Relaxed crystal structures

Ta2Ir5Si (P4/mmm), relaxed in r2SCAN:
{"group": "P4/mmm", "cell": {"a": 5.577, "c": 3.787}, "sites": [["Ta", "2e", 0, 0.5, 0.5], ["Ir", "1b", 0, 0, 0.5], ["Ir", "4j", 0.2492, 0.2492, 0], ["Si", "1d", 0.5, 0.5, 0.5]]}

Ta2Ir5Si (Pbam), relaxed in r2SCAN:
{"group": "Pbam", "cell": {"a": 5.494, "b": 10.788, "c": 3.981}, "sites": [["Si", "2a", 0, 0, 0], ["Ta", "4h", 0.3139, 0.1413, 0.5], ["Ir", "2c", 0, 0.5, 0], ["Ir", "4g", 0.0522, 0.2415, 0], ["Ir", "4h", 0.3085, 0.397, 0.5]]}

Ta2Ir5Si (Cmc21), relaxed in r2SCAN:
{"group": "Cmc2_1", "cell": {"a": 3.827, "b": 9.084, "c": 13.701}, "sites": [["Ta", "4a", 0, 0.0436, 0.25], ["Si", "4a", 0, 0.3286, 0.2399], ["Ta", "4a", 0, 0.1507, 0.0229], ["Ir", "4a", 0, 0.8648, 0.9596], ["Ir", "4a", 0, 0.4604, 0.0896], ["Ir", "4a", 0, 0.5403, 0.8871], ["Ir", "4a", 0, 0.7487, 0.1396], ["Ir", "4a", 0, 0.2583, 0.838]]}

Ta2Ir5Si (Cmc21), no spin, relaxed in r2SCAN:
{"group": "Cmc2_1", "cell": {"a": 3.903, "b": 8.757, "c": 14.16}, "sites": [["Ir", "4a", 0, 0.0463, 0.25], ["Si", "4a", 0, 0.3313, 0.2768], ["Ir", "4a", 0, 0.1296, 0.0497], ["Ir", "4a", 0, 0.8338, 0.9953], ["Ir", "4a", 0, 0.4306, 0.1206], ["Ta", "4a", 0, 0.5271, 0.9373], ["Ta", "4a", 0, 0.7246, 0.1676], ["Ir", "4a", 0, 0.2449, 0.8634]]}

Ta2Ir5Si (P-4m2), relaxed in r2SCAN:
{"group": "P-4m2", "cell": {"a": 3.963, "c": 70.596}, "sites": [["Ta", "1a", 0, 0, 0], ["Si", "1b", 0.5, 0.5, 0], ["Ir", "2g", 0, 0.5, 0.0224], ["Ta", "2f", 0.5, 0.5, 0.0447], ["Si", "2e", 0, 0, 0.0448], ["Ir", "2g", 0, 0.5, 0.933], ["Ta", "2e", 0, 0, 0.0896], ["Si", "2f", 0.5, 0.5, 0.0893], ["Ir", "2g", 0, 0.5, 0.1116], ["Ta", "2f", 0.5, 0.5, 0.1338], ["Si", "2e", 0, 0, 0.1383], ["Ir", "2g", 0, 0.5, 0.1615], ["Ir", "2g", 0, 0.5, 0.8419], ["Si", "2f", 0.5, 0.5, 0.181], ["Ir", "2g", 0, 0.5, 0.2012], ["Ir", "2g", 0, 0.5, 0.7996], ["Ta", "2e", 0, 0, 0.2265], ["Ir", "2f", 0.5, 0.5, 0.2279], ["Ir", "2g", 0, 0.5, 0.255], ["Ir", "2g", 0, 0.5, 0.745], ["Ta", "2e", 0, 0, 0.2818], ["Ir", "2f", 0.5, 0.5, 0.2821], ["Ir", "2g", 0, 0.5, 0.3093], ["Ir", "2g", 0, 0.5, 0.6907], ["Ta", "2e", 0, 0, 0.3364], ["Ir", "2f", 0.5, 0.5, 0.3365], ["Ir", "2g", 0, 0.5, 0.3638], ["Ir", "2g", 0, 0.5, 0.6362], ["Ta", "2e", 0, 0, 0.391], ["Ir", "2f", 0.5, 0.5, 0.391], ["Ir", "2g", 0, 0.5, 0.4183], ["Ir", "2g", 0, 0.5, 0.5817], ["Ta", "2e", 0, 0, 0.4455], ["Ir", "2f", 0.5, 0.5, 0.4455], ["Ir", "2g", 0, 0.5, 0.4728], ["Ir", "2g", 0, 0.5, 0.5272], ["Ta", "1d", 0, 0, 0.5], ["Ir", "1c", 0.5, 0.5, 0.5]]}

Ta2Ir5Si (P4/mmm), relaxed in r2SCAN:
{"group": "P4/mmm", "cell": {"a": 4.005, "c": 30.431}, "sites": [["Ta", "1a", 0, 0, 0], ["Ta", "1c", 0.5, 0.5, 0], ["Ir", "4i", 0, 0.5, 0.0628], ["Si", "2g", 0, 0, 0.1093], ["Ir", "4i", 0, 0.5, 0.1564], ["Ta", "2g", 0, 0, 0.2264], ["Ta", "2h", 0.5, 0.5, 0.2126], ["Ir", "4i", 0, 0.5, 0.2826], ["Si", "2h", 0.5, 0.5, 0.3293], ["Ir", "4i", 0, 0.5, 0.3763], ["Ta", "2g", 0, 0, 0.4353], ["Ir", "2h", 0.5, 0.5, 0.4381], ["Ir", "2e", 0, 0.5, 0.5]]}

Ta2Ir5Si (Cmc21), relaxed in r2SCAN:
{"group": "Cmc2_1", "cell": {"a": 3.895, "b": 80.103, "c": 7.667}, "sites": [["Si", "4a", 0, 0.248, 0.378], ["Ir", "4a", 0, 0.7415, 0.5684], ["Ta", "4a", 0, 0.7333, 0.1724], ["Ta", "4a", 0, 0.2292, 0.8249], ["Ir", "4a", 0, 0.2175, 0.4422], ["Si", "4a", 0, 0.7124, 0.6238], ["Si", "4a", 0, 0.2113, 0.1214], ["Ir", "4a", 0, 0.7049, 0.9269], ["Ta", "4a", 0, 0.6934, 0.3005], ["Ta", "4a", 0, 0.1883, 0.6856], ["Ir", "4a", 0, 0.1826, 0.0542], ["Si", "4a", 0, 0.6725, 0.9093], ["Si", "4a", 0, 0.1662, 0.3152], ["Ir", "4a", 0, 0.672, 0.5512], ["Ir", "4a", 0, 0.1468, 0.0542], ["Ir", "4a", 0, 0.1464, 0.5561], ["Ir", "4a", 0, 0.6467, 0.3057], ["Ir", "4a", 0, 0.6455, 0.8014], ["Ta", "4a", 0, 0.1229, 0.3045], ["Ta", "4a", 0, 0.123, 0.8057], ["Ir", "4a", 0, 0.6228, 0.0553], ["Ir", "4a", 0, 0.6222, 0.5499], ["Ir", "4a", 0, 0.098, 0.0534], ["Ir", "4a", 0, 0.0978, 0.5527], ["Ir", "4a", 0, 0.5979, 0.3031], ["Ir", "4a", 0, 0.5979, 0.8028], ["Ta", "4a", 0, 0.0736, 0.3029], ["Ta", "4a", 0, 0.0737, 0.8032], ["Ir", "4a", 0, 0.5735, 0.0529], ["Ir", "4a", 0, 0.5734, 0.5531], ["Ir", "4a", 0, 0.049, 0.053], ["Ir", "4a", 0, 0.049, 0.553], ["Ir", "4a", 0, 0.549, 0.3031], ["Ir", "4a", 0, 0.549, 0.803], ["Ta", "4a", 0, 0.0245, 0.3031], ["Ta", "4a", 0, 0.0245, 0.8031], ["Ir", "4a", 0, 0.5245, 0.0532], ["Ir", "4a", 0, 0.5245, 0.5532], ["Ir", "4a", 0, 0, 0.0531], ["Ir", "4a", 0, 0.5, 0.3032]]}

Ta2Ir5Si (P4/mbm), no spin, relaxed in r2SCAN:
{"group": "P4/mbm", "cell": {"a": 9.031, "c": 2.93}, "sites": [["Si", "2a", 0, 0, 0], ["Ta", "4g", 0.1747, 0.6747, 0], ["Ir", "2c", 0, 0.5, 0.5], ["Ir", "8j", 0.069, 0.2112, 0.5]]}

Ta2Ir5Si (I4/mmm), relaxed in r2SCAN:
{"group": "I4/mmm", "cell": {"a": 3.882, "c": 63.404}, "sites": [["Ir", "4c", 0, 0.5, 0], ["Ta", "4e", 0, 0, 0.0308], ["Ir", "4e", 0, 0, 0.4691], ["Ir", "8g", 0, 0.5, 0.0617], ["Ta", "4e", 0, 0, 0.0925], ["Ir", "4e", 0, 0, 0.4075], ["Ir", "8g", 0, 0.5, 0.1234], ["Ta", "4e", 0, 0, 0.1544], ["Ir", "4e", 0, 0, 0.346], ["Ir", "8g", 0, 0.5, 0.185], ["Ta", "4e", 0, 0, 0.2197], ["Si", "4e", 0, 0, 0.2917], ["Si", "4d", 0, 0.5, 0.25]]}

Ta2Ir5Si (I4/mmm), relaxed in r2SCAN:
{"group": "I4/mmm", "cell": {"a": 3.901, "c": 126.173}, "sites": [["Ir", "4c", 0, 0.5, 0], ["Ta", "4e", 0, 0, 0.016], ["Ir", "4e", 0, 0, 0.4848], ["Ir", "8g", 0, 0.5, 0.0305], ["Si", "4e", 0, 0, 0.458], ["Ir", "8g", 0, 0.5, 0.0536], ["Ta", "4e", 0, 0, 0.0679], ["Ir", "4e", 0, 0, 0.431], ["Ir", "8g", 0, 0.5, 0.0843], ["Ta", "4e", 0, 0, 0.0992], ["Ir", "4e", 0, 0, 0.4002], ["Ir", "8g", 0, 0.5, 0.1151], ["Si", "4e", 0, 0, 0.3729], ["Ta", "4e", 0, 0, 0.1313], ["Ta", "4e", 0, 0, 0.3526], ["Si", "4e", 0, 0, 0.1518], ["Ir", "8g", 0, 0.5, 0.1637], ["Ta", "4e", 0, 0, 0.3207], ["Ir", "4e", 0, 0, 0.1792], ["Ir", "8g", 0, 0.5, 0.1947], ["Ta", "4e", 0, 0, 0.2899], ["Ir", "4e", 0, 0, 0.2101], ["Ir", "8g", 0, 0.5, 0.2256], ["Si", "4e", 0, 0, 0.2376], ["Ta", "4e", 0, 0, 0.2579]]}

Ta2Ir5Si (P-4m2), relaxed in r2SCAN:
{"group": "P-4m2", "cell": {"a": 3.957, "c": 55.9}, "sites": [["Ta", "1a", 0, 0, 0], ["Si", "1b", 0.5, 0.5, 0], ["Ir", "2g", 0, 0.5, 0.0283], ["Ta", "2f", 0.5, 0.5, 0.0567], ["Si", "2e", 0, 0, 0.0565], ["Ir", "2g", 0, 0.5, 0.9149], ["Ta", "2e", 0, 0, 0.113], ["Si", "2f", 0.5, 0.5, 0.1137], ["Ir", "2g", 0, 0.5, 0.14], ["Si", "2e", 0, 0, 0.1656], ["Ir", "2g", 0, 0.5, 0.19], ["Ir", "2g", 0, 0.5, 0.8089], ["Ta", "2f", 0.5, 0.5, 0.223], ["Ir", "2e", 0, 0, 0.225], ["Ir", "2g", 0, 0.5, 0.2591], ["Ir", "2g", 0, 0.5, 0.7408], ["Ta", "2f", 0.5, 0.5, 0.293], ["Ir", "2e", 0, 0, 0.2934], ["Ir", "2g", 0, 0.5, 0.3278], ["Ir", "2g", 0, 0.5, 0.6722], ["Ta", "2f", 0.5, 0.5, 0.3621], ["Ir", "2e", 0, 0, 0.3622], ["Ir", "2g", 0, 0.5, 0.3967], ["Ir", "2g", 0, 0.5, 0.6033], ["Ta", "2f", 0.5, 0.5, 0.4311], ["Ir", "2e", 0, 0, 0.4311], ["Ir", "2g", 0, 0.5, 0.4656], ["Ir", "2g", 0, 0.5, 0.5344], ["Ir", "1d", 0, 0, 0.5], ["Ta", "1c", 0.5, 0.5, 0.5]]}

TaIr2 (Immm), no spin, relaxed in r2SCAN:
{"group": "Immm", "cell": {"a": 2.79, "b": 8.5, "c": 3.874}, "sites": [["Ta", "2a", 0, 0, 0], ["Ir", "4g", 0, 0.3323, 0]]}

TaIr3 (P63/mmc), no spin, relaxed in r2SCAN:
{"group": "P6_3/mmc", "cell": {"a": 5.541, "c": 4.455}, "sites": [["Ta", "2c", "1/3", "2/3", 0.25], ["Ir", "6h", 0.8359, 0.6718, 0.25]]}

Ta2Ir5Si (Pmm2), relaxed in r2SCAN:
{"group": "Pmm2", "cell": {"a": 3.957, "b": 3.958, "c": 78.311}, "sites": [["Ir", "1b", 0, 0.5, 0], ["Ir", "1c", 0.5, 0, 0.0013], ["Si", "1a", 0, 0, 0.0203], ["Si", "1d", 0.5, 0.5, 0.0194], ["Ir", "1b", 0, 0.5, 0.0377], ["Ta", "1a", 0, 0, 0.0578], ["Si", "1d", 0.5, 0.5, 0.0582], ["Ir", "1c", 0.5, 0, 0.078], ["Ta", "1d", 0.5, 0.5, 0.0983], ["Si", "1a", 0, 0, 0.0983], ["Ir", "1b", 0, 0.5, 0.1185], ["Ta", "1a", 0, 0, 0.1387], ["Si", "1d", 0.5, 0.5, 0.1387], ["Ir", "1c", 0.5, 0, 0.1589], ["Ta", "1d", 0.5, 0.5, 0.1791], ["Si", "1a", 0, 0, 0.1791], ["Ir", "1b", 0, 0.5, 0.1992], ["Ta", "1a", 0, 0, 0.2195], ["Si", "1d", 0.5, 0.5, 0.2195], ["Ir", "1c", 0.5, 0, 0.2396], ["Ta", "1d", 0.5, 0.5, 0.26], ["Si", "1a", 0, 0, 0.2598], ["Ir", "1b", 0, 0.5, 0.2801], ["Ta", "1a", 0, 0, 0.3003], ["Si", "1d", 0.5, 0.5, 0.3023], ["Ir", "1b", 0, 0.5, 0.3261], ["Ir", "1c", 0.5, 0, 0.3218], ["Ta", "1a", 0, 0, 0.3498], ["Ir", "1d", 0.5, 0.5, 0.3491], ["Ir", "1b", 0, 0.5, 0.3738], ["Ir", "1c", 0.5, 0, 0.3737], ["Ta", "1a", 0, 0, 0.3987], ["Ir", "1d", 0.5, 0.5, 0.3985], ["Ir", "1b", 0, 0.5, 0.423], ["Ir", "1c", 0.5, 0, 0.423], ["Ta", "1a", 0, 0, 0.4478], ["Ir", "1d", 0.5, 0.5, 0.4476], ["Ir", "1b", 0, 0.5, 0.4722], ["Ir", "1c", 0.5, 0, 0.4722], ["Ta", "1a", 0, 0, 0.497], ["Ir", "1d", 0.5, 0.5, 0.4969], ["Ir", "1b", 0, 0.5, 0.5214], ["Ir", "1c", 0.5, 0, 0.5214], ["Ta", "1a", 0, 0, 0.5463], ["Ir", "1d", 0.5, 0.5, 0.546], ["Ir", "1b", 0, 0.5, 0.5704], ["Ir", "1c", 0.5, 0, 0.5704], ["Ta", "1a", 0, 0, 0.5963], ["Ir", "1d", 0.5, 0.5, 0.5948], ["Ir", "1b", 0, 0.5, 0.6193], ["Ir", "1c", 0.5, 0, 0.6193], ["Si", "1d", 0.5, 0.5, 0.6376], ["Ir", "1b", 0, 0.5, 0.6559], ["Ir", "1c", 0.5, 0, 0.6559], ["Ta", "1a", 0, 0, 0.6789], ["Ir", "1d", 0.5, 0.5, 0.6803], ["Ir", "1b", 0, 0.5, 0.7047], ["Ir", "1c", 0.5, 0, 0.7047], ["Ta", "1a", 0, 0, 0.7288], ["Ir", "1d", 0.5, 0.5, 0.7292], ["Ir", "1b", 0, 0.5, 0.7537], ["Ir", "1c", 0.5, 0, 0.7537], ["Ta", "1a", 0, 0, 0.7781], ["Ir", "1d", 0.5, 0.5, 0.7783], ["Ir", "1b", 0, 0.5, 0.8029], ["Ir", "1c", 0.5, 0, 0.8029], ["Ta", "1a", 0, 0, 0.8273], ["Ir", "1d", 0.5, 0.5, 0.8274], ["Ir", "1b", 0, 0.5, 0.8521], ["Ir", "1c", 0.5, 0, 0.8521], ["Ta", "1a", 0, 0, 0.8765], ["Ir", "1d", 0.5, 0.5, 0.8766], ["Ir", "1b", 0, 0.5, 0.9012], ["Ir", "1c", 0.5, 0, 0.9013], ["Ta", "1a", 0, 0, 0.9255], ["Ir", "1d", 0.5, 0.5, 0.9258], ["Ir", "1b", 0, 0.5, 0.9506], ["Ir", "1c", 0.5, 0, 0.9505], ["Ta", "1a", 0, 0, 0.9745], ["Ir", "1d", 0.5, 0.5, 0.9749]]}

Ta2Ir5Si (P-62m), relaxed in r2SCAN:
{"group": "P-62m", "cell": {"a": 9.681, "c": 8.838}, "sites": [["Ta", "2e", 0, 0, 0.1621], ["Ta", "3f", 0.3299, 0, 0], ["Ta", "3g", 0.3331, 0, 0.5], ["Ta", "4h", "1/3", "2/3", 0.2505], ["Ir", "6i", 0.4985, 0, 0.2497], ["Ir", "6j", 0.1627, 0.6558, 0], ["Ir", "6k", 0.1617, 0.6541, 0.5], ["Ir", "12l", 0.162, 0.8359, 0.2542], ["Si", "3f", 0.7754, 0, 0], ["Si", "3g", 0.7802, 0, 0.5]]}

Ta2Ir5Si (P-62m), relaxed in PBEsol:
{"group": "P-62m", "cell": {"a": 9.63, "c": 8.817}, "sites": [["Ta", "2e", 0, 0, 0.1645], ["Ta", "3f", 0.33, 0, 0], ["Ta", "3g", 0.3332, 0, 0.5], ["Ta", "4h", "1/3", "2/3", 0.2509], ["Ir", "6i", 0.4993, 0, 0.2501], ["Ir", "6j", 0.1629, 0.6558, 0], ["Ir", "6k", 0.1618, 0.6558, 0.5], ["Ir", "12l", 0.1624, 0.8356, 0.2535], ["Si", "3f", 0.7766, 0, 0], ["Si", "3g", 0.7869, 0, 0.5]]}
